Relaxed structures from a DFT study of an adatom of F on free-standing monolayer 1T-SnSe2

They can include metastable forms and reference structures, such as a clean host or a free molecule. Learned potentials proposed many of the starting structures, and made any amorphous part.

A slab (FSe72Sn36, net moment 1 μB), relaxed in HSE06:
109
Lattice="22.9362 0 0 -11.4681 19.8634 0 0 0 19" pbc="T T F"
Se 9.529 1.097 6.613
Se 13.412 1.096 6.618
Se 7.621 4.404 6.631
Se 11.47 4.402 6.615
Se 15.319 4.402 6.636
Se 9.551 7.708 6.633
Se 13.388 7.707 6.634
Se 7.637 11.013 6.648
Se 11.468 11.006 6.65
Se 15.299 11.011 6.645
Se -5.756 14.364 6.65
Se -1.918 14.355 6.644
Se 1.919 14.355 6.648
Se -3.861 17.659 6.635
Se 0.001 17.655 6.625
Se 3.862 17.659 6.644
Se 5.618 1.108 6.673
Se 17.321 1.106 6.684
Se 3.78 4.404 6.696
Se 19.16 4.398 6.705
Se -1.9 7.735 6.693
Se 1.899 7.736 6.691
Se 5.717 7.717 6.651
Se 17.221 7.714 6.654
Se -3.824 11.045 6.657
Se 0 11.047 6.667
Se 3.824 11.046 6.659
Se 9.556 14.298 6.67
Se 13.376 14.3 6.666
Se 5.755 14.365 6.658
Se -7.734 17.709 6.736
Se 7.73 17.709 6.747
Se -0.002 4.429 6.799
Se 11.463 17.64 6.84
Se 1.64 1.109 6.941
Se 21.294 1.108 6.942
Sn 7.606 0 8.183
Sn 15.33 -0.002 8.194
Sn 5.721 3.311 8.218
Sn 9.55 3.301 8.172
Sn 13.388 3.301 8.175
Sn 17.218 3.31 8.226
Sn -3.82 6.632 8.239
Sn 3.823 6.632 8.233
Sn 7.641 6.609 8.196
Sn 11.469 6.603 8.188
Sn 15.297 6.609 8.199
Sn -5.735 9.93 8.214
Sn 5.736 9.929 8.214
Sn 9.555 9.906 8.208
Sn 13.382 9.906 8.207
Sn -1.916 9.954 8.233
Sn 1.916 9.954 8.233
Sn 7.657 13.221 8.214
Sn 11.468 13.194 8.234
Sn 15.278 13.223 8.208
Sn -3.836 13.261 8.208
Sn 0 13.262 8.215
Sn 3.836 13.259 8.213
Sn 9.637 16.491 8.242
Sn 13.297 16.496 8.238
Sn -5.772 16.568 8.219
Sn -1.925 16.565 8.194
Sn 1.924 16.564 8.199
Sn 5.77 16.567 8.231
Sn 0 19.859 8.173
Sn 3.715 0.031 8.306
Sn 19.218 0.027 8.32
Sn -1.916 3.325 8.344
Sn 1.923 3.325 8.332
Sn 0 6.656 8.291
Se 7.644 2.2 9.748
Se 11.468 2.197 9.729
Se 9.557 5.495 9.746
Se 13.38 5.495 9.749
Se -1.923 18.772 9.738
Se 1.919 18.771 9.743
Se 15.292 2.2 9.755
Se 5.74 5.515 9.779
Se 17.198 5.516 9.784
Se 1.932 5.559 9.849
Se -3.83 8.846 9.791
Se 3.83 8.843 9.79
Se 7.644 8.805 9.769
Se 11.469 8.792 9.763
Se 15.294 8.807 9.769
Se 0 8.87 9.816
Se -5.741 12.146 9.772
Se 5.741 12.143 9.776
Se 9.554 12.091 9.786
Se 13.385 12.092 9.784
Se -1.919 12.166 9.779
Se 1.917 12.165 9.78
Se -7.674 15.441 9.775
Se 7.675 15.439 9.783
Se -3.838 15.467 9.765
Se -0.002 15.473 9.76
Se 3.835 15.465 9.772
Se -5.746 18.774 9.78
Se 5.743 18.772 9.793
Se 3.842 2.228 9.864
Se 19.098 2.227 9.873
Se -1.93 5.564 9.855
Se 11.469 15.346 9.863
Se 0.001 2.562 10.232
Se -9.309 18.589 10.154
Se 9.314 18.59 10.159
Sn 0.003 0.028 10.461
F -11.462 19.857 12.387

A slab (FSe72Sn36, net moment 1 μB), relaxed in HSE06:
109
Lattice="22.9362 0 0 -11.4681 19.8634 0 0 0 19" pbc="T T F"
Se 13.427 1.106 6.743
Se 7.576 4.366 6.75
Se 11.453 4.4 6.74
Se 9.529 7.696 6.744
Se 9.539 1.078 6.758
Se 17.333 1.12 6.821
Se 3.676 4.295 6.841
Se 15.295 4.409 6.768
Se 1.87 7.746 6.816
Se 5.675 7.664 6.758
Se 13.364 7.706 6.754
Se 17.205 7.733 6.786
Se -1.932 7.767 6.842
Se 3.814 11.043 6.764
Se 7.628 10.998 6.757
Se 11.453 11.008 6.765
Se 15.292 11.022 6.768
Se -3.843 11.061 6.778
Se 0.005 11.056 6.792
Se 9.545 14.288 6.78
Se 13.406 14.326 6.809
Se -5.749 14.373 6.786
Se -1.902 14.363 6.781
Se 1.924 14.355 6.764
Se 5.767 14.369 6.765
Se -3.838 17.66 6.838
Se 0.005 17.653 6.761
Se 3.883 17.678 6.766
Se 5.637 1.014 6.92
Se 19.154 4.434 6.886
Se -0.127 4.552 6.936
Se 11.499 17.548 6.908
Se 7.724 17.733 6.858
Se 21.355 1.34 6.976
Se -7.705 17.783 6.97
Se 0.635 0.888 7.529
Sn 15.331 0.009 8.323
Sn 5.678 3.291 8.328
Sn 9.535 3.301 8.31
Sn 13.37 3.312 8.306
Sn 3.78 6.61 8.335
Sn 7.613 6.589 8.304
Sn 11.446 6.603 8.305
Sn 15.27 6.623 8.336
Sn 5.72 9.915 8.322
Sn 9.536 9.898 8.318
Sn 13.362 9.909 8.329
Sn 17.18 9.948 8.342
Sn -3.818 13.246 8.338
Sn 7.654 13.213 8.329
Sn 15.275 13.214 8.345
Sn 0.018 13.261 8.339
Sn 3.846 13.259 8.323
Sn 9.633 16.493 8.342
Sn 1.947 16.564 8.324
Sn 5.778 16.56 8.341
Sn 0.041 19.861 8.308
Sn 17.187 3.336 8.377
Sn -3.864 6.691 8.397
Sn -1.927 9.98 8.369
Sn 1.922 9.966 8.353
Sn 11.46 13.196 8.354
Sn -5.707 16.492 8.415
Sn -1.88 16.548 8.354
Sn 13.304 16.49 8.417
Sn -3.753 19.855 8.385
Sn 19.15 0.001 8.515
Sn 1.688 3.368 8.491
Sn -0.027 6.73 8.459
Sn -1.979 3.473 8.62
Sn -7.417 19.685 8.762
Se 3.664 2.122 9.927
Se 7.6 2.197 9.907
Se 11.464 2.201 9.866
Se 15.262 2.201 9.89
Se 5.683 5.47 9.886
Se 9.528 5.499 9.869
Se 13.346 5.5 9.879
Se 17.169 5.549 9.936
Se 3.818 8.827 9.9
Se 7.623 8.783 9.877
Se 11.438 8.789 9.879
Se 15.276 8.827 9.899
Se -3.868 8.893 9.939
Se 5.747 12.142 9.887
Se 9.537 12.081 9.9
Se 13.372 12.1 9.912
Se -5.747 12.155 9.903
Se -1.901 12.177 9.916
Se 1.932 12.169 9.902
Se -7.656 15.421 9.939
Se -3.773 15.42 9.939
Se 0.029 15.458 9.903
Se 3.862 15.464 9.891
Se 7.676 15.451 9.896
Se -1.843 18.758 9.914
Se 1.95 18.776 9.879
Se 5.722 18.758 9.946
Se 19.065 2.247 10.036
Se 1.933 5.581 9.99
Se 0.013 8.916 9.97
Se 11.457 15.349 9.995
Se -1.987 5.695 10.065
Se -5.519 18.665 10.127
Se 9.428 18.661 10.185
Sn 0.1 0.188 10.314
Se -9.289 18.523 10.316
Se -0.16 2.737 10.51
F 0.121 0.091 12.26

A slab (FSe72Sn36, charge -1), relaxed in HSE06:
109
Lattice="22.9362 0 0 -11.4681 19.8634 0 0 0 19" pbc="T T F"
Se 13.344 1.117 7.573
Se 17.177 1.11 7.594
Se 11.418 4.428 7.638
Se 15.256 4.434 7.582
Se 19.095 4.433 7.594
Se -1.888 7.715 7.585
Se 17.172 7.748 7.573
Se 13.343 7.761 7.638
Se -3.81 11.031 7.57
Se 0.034 11.014 7.584
Se 3.851 11.019 7.641
Se -1.891 14.334 7.586
Se 1.947 14.327 7.584
Se 0.01 17.648 7.57
Se 3.842 17.641 7.584
Se 9.506 1.109 7.658
Se 20.991 1.123 7.733
Se 0.039 4.385 7.723
Se 7.589 4.395 7.737
Se 1.937 7.694 7.669
Se 5.725 7.704 7.704
Se 9.526 7.742 7.687
Se 7.659 11.054 7.704
Se 11.456 11.094 7.737
Se 15.261 11.077 7.657
Se 5.774 14.339 7.668
Se -5.711 14.363 7.659
Se -3.826 17.627 7.659
Se 7.69 17.637 7.723
Se 3.791 4.352 7.825
Se 9.594 14.404 7.825
Se 5.617 1.084 7.87
Se 13.337 14.457 7.87
Se -7.649 17.658 7.909
Se 1.867 0.989 8.111
Se 11.545 17.751 8.111
Sn 15.253 0 9.13
Sn 17.159 3.335 9.149
Sn -3.841 6.654 9.13
Sn -1.904 9.93 9.13
Sn 0.014 13.234 9.134
Sn 1.916 16.547 9.13
Sn 19.018 0.012 9.231
Sn 9.533 3.314 9.247
Sn 13.349 3.322 9.156
Sn 20.967 3.387 9.232
Sn -0.008 6.62 9.209
Sn 11.448 6.633 9.214
Sn 15.266 6.642 9.156
Sn -5.718 9.935 9.151
Sn 1.919 9.924 9.185
Sn 5.738 9.929 9.24
Sn 13.365 9.951 9.246
Sn -3.806 13.23 9.16
Sn 3.833 13.24 9.185
Sn -1.892 16.544 9.16
Sn 5.731 16.56 9.209
Sn 0.005 19.848 9.152
Sn 3.816 6.605 9.29
Sn 7.634 6.614 9.268
Sn 9.557 9.945 9.268
Sn -7.599 13.215 9.264
Sn 7.656 13.256 9.29
Sn -5.691 16.528 9.301
Sn -3.775 19.837 9.265
Sn 5.716 3.279 9.396
Sn 11.486 13.274 9.396
Sn 22.696 0.138 9.531
Sn 1.883 3.299 9.457
Sn 9.552 16.583 9.457
Sn -9.471 16.542 9.615
Sn -7.593 19.795 9.614
Se 11.482 2.197 10.735
Se 15.253 2.218 10.697
Se 13.377 5.519 10.731
Se 17.173 5.545 10.697
Se -3.819 8.82 10.696
Se -0.014 8.844 10.732
Se 15.306 8.822 10.735
Se -1.883 12.117 10.699
Se 1.911 12.139 10.726
Se 0.033 15.435 10.699
Se 3.801 15.453 10.732
Se 1.92 18.761 10.696
Se 19.012 2.266 10.752
Se 9.572 5.525 10.804
Se -1.988 5.602 10.751
Se 3.811 8.848 10.796
Se 7.638 8.832 10.817
Se 11.469 8.812 10.804
Se -5.635 12.038 10.759
Se 5.711 12.139 10.796
Se -3.725 15.392 10.766
Se -1.774 18.724 10.759
Se 5.622 18.784 10.751
Se 7.705 2.218 10.868
Se -0.199 2.426 10.947
Se 5.74 5.546 10.874
Se 1.873 5.586 10.874
Se 9.535 12.12 10.874
Se 13.4 12.082 10.867
Se -7.464 15.238 10.923
Se 7.567 15.448 10.874
Se -5.461 18.708 10.923
Se 9.267 18.822 10.947
Se 3.825 2.257 11.046
Se 11.426 15.422 11.047
F -10.747 19.444 11.14
Se -8.487 18.143 11.43

A slab (FSe72Sn36, charge +2, net moment 1 μB), relaxed in rev-vdW-DF2:
109
Lattice="23.0873 0 0 -11.5437 19.9942 0 0 0 19" pbc="T T F"
Se 13.48 1.097 6.646
Se 11.521 4.435 6.618
Se 15.403 4.433 6.616
Se 9.598 7.765 6.617
Se 13.459 7.774 6.586
Se 17.333 7.761 6.6
Se -3.831 11.122 6.625
Se 7.689 11.131 6.645
Se 11.538 11.129 6.618
Se 15.384 11.137 6.604
Se 9.587 1.099 6.677
Se 17.384 1.101 6.716
Se 7.66 4.424 6.667
Se 19.289 4.403 6.703
Se -1.89 7.738 6.684
Se 5.744 7.758 6.672
Se 0.007 11.108 6.674
Se 3.841 11.106 6.676
Se 1.93 14.448 6.684
Se -5.792 14.494 6.692
Se -1.925 14.453 6.678
Se 5.781 14.463 6.712
Se 9.645 14.509 6.718
Se 13.456 14.508 6.709
Se -0.009 17.772 6.681
Se 3.868 17.773 6.712
Se 5.674 1.049 6.828
Se 21.14 1.064 6.764
Se 3.745 4.393 6.822
Se 1.908 7.729 6.753
Se -3.901 17.787 6.762
Se 11.492 17.777 6.765
Se 0.063 4.317 6.894
Se 7.715 17.786 6.857
Se -7.776 17.896 6.903
Se 0.107 0.063 7.445
Sn 13.453 3.342 8.224
Sn 11.541 6.667 8.203
Sn 15.377 6.673 8.194
Sn -5.775 9.999 8.202
Sn 9.618 9.984 8.224
Sn 13.465 9.985 8.196
Sn 11.557 -0.002 8.268
Sn 15.361 -0.001 8.29
Sn 5.795 3.348 8.32
Sn 9.623 3.341 8.255
Sn 17.276 3.352 8.266
Sn 3.878 6.732 8.347
Sn 7.702 6.668 8.253
Sn 19.212 6.702 8.253
Sn -1.931 10.022 8.26
Sn 1.922 10.025 8.305
Sn 5.774 10.014 8.264
Sn -3.833 13.316 8.264
Sn 0.002 13.334 8.279
Sn 3.84 13.327 8.291
Sn 7.677 13.308 8.29
Sn 11.539 13.29 8.27
Sn 15.407 13.292 8.26
Sn -1.904 16.652 8.313
Sn 1.915 16.661 8.293
Sn -0.026 6.747 8.39
Sn -5.717 16.603 8.399
Sn 5.731 16.642 8.373
Sn -3.776 19.992 8.354
Sn 21.092 3.419 8.469
Sn 9.564 16.591 8.457
Sn 13.505 16.562 8.476
Sn 7.604 19.986 8.454
Sn 1.933 3.592 8.65
Sn -7.467 19.876 8.659
Se 11.536 2.228 9.85
Se 9.625 5.561 9.84
Se 13.464 5.569 9.81
Se 17.301 5.575 9.837
Se -3.866 8.904 9.84
Se 7.693 8.881 9.847
Se 11.552 8.88 9.81
Se 15.385 8.885 9.798
Se -5.768 12.197 9.844
Se 13.475 12.198 9.842
Se 7.7 2.222 9.918
Se 15.37 2.232 9.859
Se 5.77 5.562 9.915
Se 3.868 8.929 9.914
Se -0.027 8.95 9.93
Se -1.927 12.219 9.874
Se 1.917 12.237 9.897
Se 5.768 12.209 9.888
Se 9.615 12.199 9.86
Se -3.809 15.5 9.937
Se 0.011 15.539 9.901
Se 3.812 15.533 9.927
Se -1.878 18.885 9.921
Se 1.913 18.89 9.89
Se 3.74 2.164 10.011
Se 19.177 2.243 9.979
Se -1.969 5.655 9.973
Se -7.635 15.465 9.981
Se 7.655 15.475 9.984
Se 11.529 15.492 9.983
Se 5.683 18.891 9.984
Se 1.943 5.735 10.104
Se -5.606 18.814 10.113
Se -0.071 2.568 10.316
Se -9.361 18.655 10.323
Se 9.29 18.697 10.264
Sn 11.514 19.984 10.467
F 11.507 19.985 12.414

A slab (FSe72Sn36, charge +1), relaxed in rev-vdW-DF2:
109
Lattice="23.0873 0 0 -11.5437 19.9942 0 0 0 19" pbc="T T F"
Se 9.618 1.091 6.708
Se 13.523 1.111 6.7
Se 7.638 4.398 6.687
Se 11.524 4.427 6.684
Se 15.402 4.442 6.718
Se 5.715 7.723 6.688
Se 1.873 7.791 6.742
Se 9.591 7.755 6.681
Se 13.456 7.77 6.693
Se 17.312 7.778 6.721
Se -3.856 11.138 6.716
Se 0 11.125 6.733
Se 3.851 11.124 6.71
Se 7.676 11.078 6.702
Se 11.534 11.104 6.711
Se 15.39 11.099 6.704
Se -5.781 14.486 6.734
Se -1.913 14.459 6.731
Se 1.947 14.459 6.722
Se 5.806 14.477 6.732
Se 0.019 17.77 6.721
Se 3.907 17.79 6.74
Se 17.479 1.132 6.795
Se 3.695 4.295 6.757
Se 19.267 4.443 6.831
Se -1.943 7.82 6.773
Se 9.616 14.424 6.756
Se 13.486 14.452 6.775
Se -3.866 17.769 6.79
Se 7.789 17.866 6.849
Se 5.676 1.015 6.865
Se 21.448 1.309 6.921
Se -0.136 4.566 6.861
Se 11.587 17.664 6.892
Se -7.756 17.906 6.936
Se 0.585 0.77 7.475
Sn 11.589 -0.002 8.303
Sn 15.432 0.008 8.333
Sn 5.716 3.314 8.301
Sn 9.597 3.327 8.288
Sn 13.454 3.339 8.293
Sn 3.8 6.641 8.291
Sn 7.664 6.637 8.275
Sn 11.522 6.654 8.281
Sn 15.368 6.676 8.311
Sn -1.936 10.043 8.343
Sn 1.935 10.026 8.327
Sn 5.756 9.976 8.299
Sn 9.6 9.969 8.296
Sn 13.451 9.985 8.304
Sn 17.297 10.016 8.312
Sn -3.839 13.333 8.32
Sn 0.02 13.346 8.327
Sn 3.87 13.343 8.319
Sn 7.703 13.302 8.326
Sn 15.383 13.302 8.325
Sn -1.888 16.658 8.349
Sn 1.959 16.671 8.328
Sn 1.697 3.342 8.43
Sn 17.292 3.365 8.372
Sn -3.887 6.736 8.368
Sn -0.026 6.76 8.421
Sn 11.537 13.292 8.351
Sn -5.735 16.606 8.41
Sn 9.689 16.614 8.386
Sn 5.81 16.669 8.363
Sn -3.771 19.986 8.373
Sn 19.273 0.004 8.535
Sn 13.418 16.599 8.454
Sn -2 3.493 8.605
Sn -7.465 19.827 8.753
Se 7.659 2.223 9.922
Se 11.525 2.22 9.889
Se 15.363 2.227 9.924
Se 5.723 5.513 9.889
Se 9.588 5.536 9.881
Se 13.442 5.549 9.896
Se 7.665 8.84 9.889
Se 3.843 8.874 9.906
Se 11.522 8.857 9.893
Se 15.374 8.891 9.909
Se -3.882 8.956 9.946
Se -5.778 12.234 9.919
Se -1.915 12.244 9.935
Se 1.943 12.24 9.926
Se 5.778 12.207 9.913
Se 9.607 12.163 9.928
Se 13.46 12.182 9.933
Se 0.037 15.561 9.936
Se 3.873 15.555 9.936
Se -1.85 18.887 9.944
Se 1.957 18.897 9.919
Se 3.676 2.146 9.952
Se 1.943 5.564 9.967
Se 17.279 5.594 9.954
Se 0.006 8.957 9.974
Se 11.532 15.449 10.045
Se -7.674 15.52 9.985
Se -3.8 15.516 9.966
Se 7.721 15.551 9.956
Se 5.759 18.887 10.002
Se 19.17 2.257 10.072
Se -1.995 5.736 10.078
Se -5.552 18.784 10.149
Se 9.464 18.766 10.242
Sn 0.106 0.169 10.353
Se -9.322 18.623 10.374
Se -0.162 2.754 10.51
F 0.121 0.09 12.319

A slab (FSe72Sn36, net moment 1 μB), relaxed in rev-vdW-DF2:
109
Lattice="23.0873 0 0 -11.5437 19.9942 0 0 0 19" pbc="T T F"
Se 21.059 1.136 7.382
Se -0.039 4.483 7.424
Se 19.162 4.466 7.434
Se -1.966 7.789 7.434
Se 13.457 14.345 7.441
Se 1.892 1.148 7.493
Se 13.407 1.097 7.537
Se 17.249 1.108 7.474
Se 15.331 4.447 7.495
Se 3.858 4.452 7.54
Se 1.926 7.776 7.469
Se 13.415 7.765 7.52
Se 17.259 7.767 7.47
Se -3.875 11.11 7.461
Se -0.009 11.121 7.463
Se 3.862 11.123 7.511
Se 7.679 11.118 7.545
Se 11.516 11.093 7.52
Se 15.357 11.118 7.508
Se -1.921 14.44 7.51
Se 1.922 14.448 7.517
Se 5.77 14.434 7.522
Se 9.615 14.439 7.519
Se -5.786 14.476 7.547
Se 3.815 17.777 7.52
Se 7.682 17.782 7.481
Se 11.547 17.803 7.484
Se 9.549 1.107 7.631
Se 7.65 4.406 7.631
Se 11.466 4.436 7.571
Se 9.572 7.747 7.565
Se 5.767 7.773 7.555
Se -0.021 17.78 7.567
Se -3.865 17.788 7.679
Se 5.673 0.99 7.838
Se -7.67 17.88 7.791
Sn 22.953 0.08 8.965
Sn 21.096 3.369 9.02
Sn -0.044 6.712 9.036
Sn 19.196 6.672 9.049
Sn -1.935 9.993 9.047
Sn 13.438 16.494 8.95
Sn 15.362 0.001 9.115
Sn 19.185 0.017 9.058
Sn 13.426 3.332 9.139
Sn 17.263 3.34 9.066
Sn 1.838 3.451 9.072
Sn 3.814 6.688 9.123
Sn 15.351 6.66 9.1
Sn 1.908 10.004 9.079
Sn 5.753 10.007 9.141
Sn 13.441 9.983 9.113
Sn 17.292 9.976 9.089
Sn -3.823 13.272 9.088
Sn -0.002 13.313 9.097
Sn 3.838 13.332 9.12
Sn 7.679 13.338 9.136
Sn 11.517 13.302 9.108
Sn 15.405 13.291 9.143
Sn 1.92 16.654 9.138
Sn 5.756 16.667 9.115
Sn 9.591 16.679 9.083
Sn 9.585 3.343 9.23
Sn 7.661 6.669 9.189
Sn 11.509 6.663 9.156
Sn 9.593 9.991 9.153
Sn -1.907 16.619 9.185
Sn -0.001 19.983 9.176
Sn 7.751 0.019 9.301
Sn 3.572 0.143 9.268
Sn 5.718 3.358 9.273
Sn -5.713 16.548 9.259
F -10.004 19.24 10.072
Se -0.065 2.221 10.618
Se 19.198 2.232 10.644
Se -1.957 5.57 10.635
Se 9.639 18.931 10.643
Se 15.382 2.218 10.708
Se 1.823 5.627 10.687
Se 13.447 5.565 10.734
Se 17.293 5.554 10.671
Se -3.85 8.867 10.662
Se -0.044 8.888 10.66
Se 3.817 8.898 10.719
Se 11.538 8.889 10.744
Se 15.361 8.873 10.703
Se -5.761 12.188 10.711
Se -1.922 12.159 10.683
Se 1.912 12.216 10.703
Se 5.758 12.234 10.736
Se 13.44 12.217 10.711
Se 9.619 12.262 10.741
Se -7.787 15.522 10.747
Se 0.028 15.508 10.747
Se 3.844 15.545 10.729
Se 7.714 15.573 10.718
Se 11.563 15.624 10.677
Se 5.779 18.908 10.702
Se 11.516 2.203 10.781
Se 3.622 2.398 10.804
Se 5.716 5.607 10.802
Se 9.594 5.573 10.796
Se 7.66 8.903 10.768
Se -3.773 15.368 10.784
Se -1.865 18.837 10.842
Se 1.935 18.879 10.75
Se 7.662 2.238 10.882
Se -5.262 18.467 11.206
Se -7.475 18.999 11.618

A slab (FSe72Sn36, charge -1), relaxed in rev-vdW-DF2:
109
Lattice="23.0873 0 0 -11.5437 19.9942 0 0 0 19" pbc="T T F"
Se 5.776 1.116 6.641
Se 9.633 1.114 6.627
Se 13.465 1.114 6.64
Se 3.855 4.443 6.639
Se 7.705 4.447 6.636
Se 11.549 4.445 6.647
Se -1.923 7.767 6.617
Se 1.92 7.77 6.613
Se 5.782 7.784 6.626
Se 9.625 7.778 6.646
Se 17.307 7.779 6.634
Se -3.851 11.106 6.619
Se 0.001 11.11 6.613
Se 3.853 11.11 6.623
Se 7.698 11.103 6.639
Se 15.391 11.099 6.634
Se -5.778 14.446 6.619
Se -1.922 14.44 6.614
Se 1.927 14.442 6.622
Se 5.779 14.449 6.635
Se -3.855 17.772 6.615
Se 0.004 17.775 6.624
Se 3.86 17.774 6.636
Se 17.316 1.114 6.667
Se -0.004 4.385 6.684
Se 15.389 4.444 6.653
Se 19.232 4.437 6.657
Se 13.468 7.775 6.65
Se 11.544 11.105 6.653
Se 9.624 14.438 6.667
Se 13.46 14.436 6.659
Se -7.748 17.798 6.687
Se 7.744 17.8 6.709
Se 1.855 1.07 6.848
Se 21.237 1.063 6.875
Se 11.54 17.859 6.877
Sn 7.687 0.01 8.211
Sn 11.544 0.001 8.229
Sn 15.401 0.009 8.235
Sn 1.957 3.268 8.249
Sn 5.775 3.334 8.237
Sn 9.621 3.332 8.237
Sn 13.469 3.332 8.248
Sn 0.001 6.632 8.213
Sn 3.853 6.652 8.208
Sn 7.696 6.665 8.236
Sn 15.393 6.665 8.247
Sn 19.236 6.651 8.22
Sn -5.773 9.996 8.227
Sn -1.922 9.987 8.209
Sn 1.923 9.987 8.209
Sn 5.774 9.996 8.227
Sn 9.62 9.997 8.248
Sn 13.469 9.997 8.248
Sn -3.855 13.336 8.211
Sn 0 13.329 8.215
Sn 3.856 13.335 8.222
Sn 7.709 13.332 8.234
Sn 15.379 13.333 8.222
Sn -5.8 16.678 8.216
Sn -1.933 16.665 8.211
Sn 1.933 16.665 8.223
Sn 5.8 16.677 8.24
Sn 3.808 0.06 8.252
Sn 19.281 0.059 8.28
Sn 17.315 3.333 8.262
Sn 21.134 3.267 8.266
Sn 11.545 6.665 8.251
Sn 11.544 13.327 8.263
Sn 9.692 16.666 8.28
Sn 13.396 16.668 8.269
Se 7.711 2.225 9.831
Se 11.541 2.219 9.838
Se -1.928 5.55 9.823
Se 1.934 5.547 9.814
Se 5.782 5.565 9.83
Se 9.621 5.554 9.84
Se 13.465 5.556 9.848
Se 17.307 5.569 9.846
Se -3.841 8.884 9.816
Se 0.001 8.876 9.807
Se 3.843 8.88 9.812
Se 7.692 8.884 9.837
Se 11.544 8.881 9.848
Se 15.397 8.889 9.84
Se -5.771 12.224 9.817
Se -1.927 12.216 9.806
Se 1.924 12.214 9.811
Se 5.771 12.219 9.826
Se 13.476 12.202 9.847
Se -7.702 15.548 9.826
Se 7.705 15.545 9.843
Se -3.856 15.556 9.809
Se -0.003 15.552 9.812
Se 3.852 15.553 9.825
Se -5.773 18.895 9.817
Se -1.932 18.882 9.814
Se 1.925 18.881 9.827
Se 5.772 18.894 9.843
Se 15.374 2.227 9.852
Se 3.909 2.258 9.899
Se 19.184 2.259 9.923
Se 9.616 12.2 9.852
Se 11.548 15.482 9.925
Se 0.008 2.563 10.188
Se -9.32 18.719 10.19
Se 9.327 18.713 10.209
Sn 0.003 0.002 10.422
F 0.014 0.007 12.387
